Relaxed point defects in Al2Te2Se (C2221)

Each is one defect in a periodic cell, named by the atoms that it adds and removes. Nearby atoms may have rearranged, and its site needn't be the most stable one. Unless it was free, the lattice is the bulk crystal's, which may come from another functional.

Zn in place of one Al atom (Al19Se10Te20Zn, charge +1), relaxed in r2SCAN+rVV10:
50
Lattice="3.0038 -8.4046 5.8427 -3.0038 -8.4046 -5.8427 12.0154 0 -5.8427" pbc="T T T"
Se 9.91 -8.13 -9.406
Se 4.502 -8.381 -8.693
Al 8.773 -7.153 -7.431
Al 3.005 -7.241 -7.3
Al 8.998 -12.688 -7.234
Te 4.601 -11.081 -5.963
Te 10.565 -10.911 -6.028
Se 7.462 -8.431 -5.993
Se 1.507 -8.393 -5.916
Te 10.597 -5.945 -5.889
Te 4.639 -5.735 -5.785
Te 7.696 -2.594 -5.815
Te 7.637 -14.316 -5.699
Se 11.099 -16.533 -5.211
Al 2.958 -9.545 -4.487
Al 8.937 -9.465 -4.459
Al 6.02 -12.655 -4.393
Al 12.02 -12.384 -4.382
Al 8.966 -4.441 -4.39
Al 3.002 -4.25 -4.37
Zn 12.032 -1.923 -4.372
Te 1.383 -5.908 -3.063
Te 4.381 -14.134 -2.971
Te 10.303 -13.885 -3.019
Se 4.414 -8.467 -2.997
Se 10.434 -8.436 -2.966
Te 7.341 -5.968 -2.992
Te 1.324 -11.009 -2.948
Te 7.309 -10.904 -2.895
Te 13.434 -5.947 -2.878
Te 10.295 -2.844 -2.774
Te 4.407 -2.672 -2.791
Te 13.468 -10.909 -2.73
Al 3.08 -12.355 -1.514
Al 3.008 -7.359 -1.484
Al 0.014 -4.282 -1.532
Al 6.007 -4.284 -1.46
Al 8.933 -12.348 -1.399
Al 9.012 -7.362 -1.43
Te 1.73 -2.844 -0.153
Te 4.702 -10.908 -0.022
Se 1.586 -8.444 0.043
Te 1.717 -13.897 0.107
Se 7.605 -8.481 0.074
Te 4.689 -5.976 0.081
Al 3.078 -9.467 1.542
Al 3.057 -4.445 1.464
Al 9.059 -9.547 1.573
Se 4.551 -8.426 3.075
Al 3.236 -7.151 4.514

Zn in place of one Al atom (Al39Se20Te40Zn, charge -1), relaxed in r2SCAN+rVV10:
100
Lattice="-3.0038 8.4046 11.6854 3.0038 8.4046 -11.6854 -12.0154 0 -11.6854" pbc="T T T"
Se -7.569 8.398 -20.418
Al -9.064 9.548 -19.002
Se -10.477 8.397 -17.509
Se -4.464 8.409 -17.529
Al -9.016 7.289 -16.057
Al -9.007 12.567 -16.082
Te -10.631 11.013 -14.68
Se -7.548 8.412 -14.608
Se -1.544 8.408 -14.607
Te -10.63 5.799 -14.524
Te -4.624 5.803 -14.538
Al -9.034 4.212 -13.119
Al -9.011 9.517 -13.141
Al -2.998 9.534 -13.145
Te -7.399 5.8 -11.759
Te -10.391 14.213 -11.754
Se -10.46 8.408 -11.676
Se -4.465 8.407 -11.697
Se 1.562 8.399 -11.718
Te -10.377 2.593 -11.595
Te -7.382 11.012 -11.609
Zn -12.015 4.151 -10.219
Al -6.025 4.159 -10.23
Al -9.028 7.269 -10.189
Al -3.015 7.293 -10.226
Al -9.014 12.562 -10.225
Al -2.985 12.564 -10.221
Al -12.015 15.722 -10.226
Te -7.64 2.607 -8.836
Se -7.538 8.432 -8.78
Se -1.554 8.399 -8.769
Te -10.639 11.005 -8.839
Te -4.623 11.004 -8.847
Te -10.634 5.809 -8.693
Te -4.633 5.799 -8.692
Te 1.38 5.808 -8.697
Te -7.626 14.208 -8.693
Al -6.014 1.129 -7.306
Al -9.041 4.281 -7.327
Al -3.004 4.251 -7.299
Al -9.005 9.512 -7.308
Al -3 9.521 -7.3
Al -6.001 12.647 -7.309
Al -12.016 12.657 -7.304
Te -13.401 5.8 -5.925
Te -7.389 5.805 -5.916
Te -1.379 5.808 -5.917
Se -4.468 8.402 -5.851
Te -10.389 14.21 -5.914
Te -4.387 14.207 -5.912
Te -10.399 2.609 -5.782
Te -4.382 2.603 -5.761
Se -10.464 8.432 -5.824
Te -13.399 11.013 -5.771
Te -7.378 11.008 -5.77
Te -1.386 11.014 -5.764
Al -6.007 4.172 -4.382
Al -0.004 4.162 -4.369
Al -9.006 7.296 -4.382
Al -3.009 7.296 -4.383
Al -9.011 12.558 -4.386
Al -3.004 12.558 -4.379
Al -6.008 15.701 -4.383
Te -7.633 2.603 -3.004
Te -1.616 2.609 -2.983
Te -10.629 11.013 -3.001
Te -4.637 11.008 -2.996
Se -13.553 8.397 -2.941
Se -7.546 8.402 -2.915
Se -1.551 8.432 -2.941
Te -1.627 14.21 -2.851
Te -10.636 5.808 -2.848
Te -4.626 5.805 -2.848
Al -9.01 4.251 -1.466
Al -9.014 9.521 -1.466
Al -3.01 9.512 -1.458
Al -6.013 12.647 -1.457
Al 0.001 12.657 -1.461
Al 0.054 1.144 -1.449
Al -2.973 4.282 -1.437
Te -7.381 5.798 -0.073
Te -1.379 5.805 -0.068
Te -4.389 14.208 -0.072
Se -10.461 8.4 0.002
Se -4.476 8.432 0.014
Te -4.375 2.607 0.07
Te -7.392 11.005 0.081
Te -1.376 11.005 0.074
Al -2.987 7.268 1.423
Al -9 7.293 1.46
Al -3.001 12.561 1.46
Te -1.641 2.59 2.832
Te -4.634 11.012 2.844
Se -7.55 8.407 2.931
Se -1.555 8.408 2.911
Te -4.616 5.801 2.995
Al -2.981 4.213 4.355
Al -3.004 9.517 4.376
Se -4.467 8.413 5.842
Al -3 7.29 7.293

Zn in place of one Al atom (Al39Se20Te40Zn, atomic moments summing to 0.6 μB), relaxed in r2SCAN+rVV10:
100
Lattice="-3.0038 8.4046 11.6854 3.0038 8.4046 -11.6854 -12.0154 0 -11.6854" pbc="T T T"
Se -7.56 8.401 -20.424
Al -9.056 9.553 -19.011
Se -10.479 8.41 -17.517
Se -4.462 8.411 -17.527
Al -9.01 7.303 -16.063
Al -9.01 12.571 -16.083
Te -10.635 11.012 -14.685
Se -7.544 8.416 -14.601
Se -1.54 8.411 -14.602
Te -10.622 5.812 -14.518
Te -4.624 5.812 -14.528
Al -9.026 4.222 -13.115
Al -9.01 9.528 -13.14
Al -2.997 9.538 -13.145
Te -7.389 5.812 -11.755
Te -10.39 14.218 -11.758
Se -10.457 8.415 -11.668
Se -4.463 8.418 -11.689
Se 1.557 8.403 -11.711
Te -10.371 2.602 -11.581
Te -7.378 11.013 -11.604
Zn -12.016 4.166 -10.216
Al -6.016 4.164 -10.224
Al -9.008 7.295 -10.184
Al -3.009 7.298 -10.225
Al -9.01 12.569 -10.226
Al -2.991 12.57 -10.221
Al -12.013 15.719 -10.226
Te -7.637 2.605 -8.839
Se -1.548 8.405 -8.762
Se -7.521 8.451 -8.77
Te -10.639 11.012 -8.841
Te -4.626 11.009 -8.848
Te -10.625 5.821 -8.688
Te -4.627 5.804 -8.686
Te 1.382 5.816 -8.691
Te -7.628 14.214 -8.687
Al -6.008 1.132 -7.3
Al -9.031 4.279 -7.32
Al -3.001 4.255 -7.291
Al -8.995 9.539 -7.308
Al -3.005 9.525 -7.3
Al -12.014 12.664 -7.301
Al -6.002 12.653 -7.305
Te -13.404 5.81 -5.927
Te -7.383 5.809 -5.918
Te -1.375 5.816 -5.909
Te -10.384 14.221 -5.918
Te -4.385 14.217 -5.916
Te -10.396 2.607 -5.777
Te -4.374 2.603 -5.752
Se -10.46 8.422 -5.844
Se -4.473 8.409 -5.847
Te -13.392 11.017 -5.762
Te -7.375 11.015 -5.759
Te -1.389 11.015 -5.757
Al -6.005 4.171 -4.379
Al 0.003 4.17 -4.361
Al -8.999 7.297 -4.378
Al -3.014 7.298 -4.383
Al -9.006 12.571 -4.383
Al -3.006 12.573 -4.378
Al -6.005 15.705 -4.379
Te -7.636 2.602 -3.008
Te -1.617 2.609 -2.985
Te -10.625 11.016 -3.002
Te -4.637 11.017 -3.001
Te -10.636 5.814 -2.851
Se -13.547 8.413 -2.928
Se -7.54 8.408 -2.914
Se -1.554 8.421 -2.915
Te -4.628 5.809 -2.842
Te -1.628 14.222 -2.842
Al -9.01 4.252 -1.468
Al -9.008 9.525 -1.462
Al -3.019 9.539 -1.45
Al -6.011 12.654 -1.454
Al 0.002 12.662 -1.462
Al 0.049 1.154 -1.436
Al -2.978 4.282 -1.437
Te -7.385 5.803 -0.074
Te -1.387 5.822 -0.065
Te -4.385 14.214 -0.074
Se -10.465 8.406 0.001
Se -4.491 8.451 0.013
Te -4.373 2.607 0.08
Te -7.386 11.008 0.087
Te -1.375 11.014 0.08
Al -3.003 7.296 1.429
Al -9.003 7.298 1.464
Al -3.003 12.571 1.465
Te -1.644 2.598 2.824
Te -4.636 11.016 2.844
Se -7.547 8.415 2.929
Se -1.554 8.416 2.912
Te -4.623 5.811 3
Al -2.987 4.221 4.357
Al -3.002 9.532 4.381
Se -4.466 8.42 5.843
Al -3 7.305 7.304
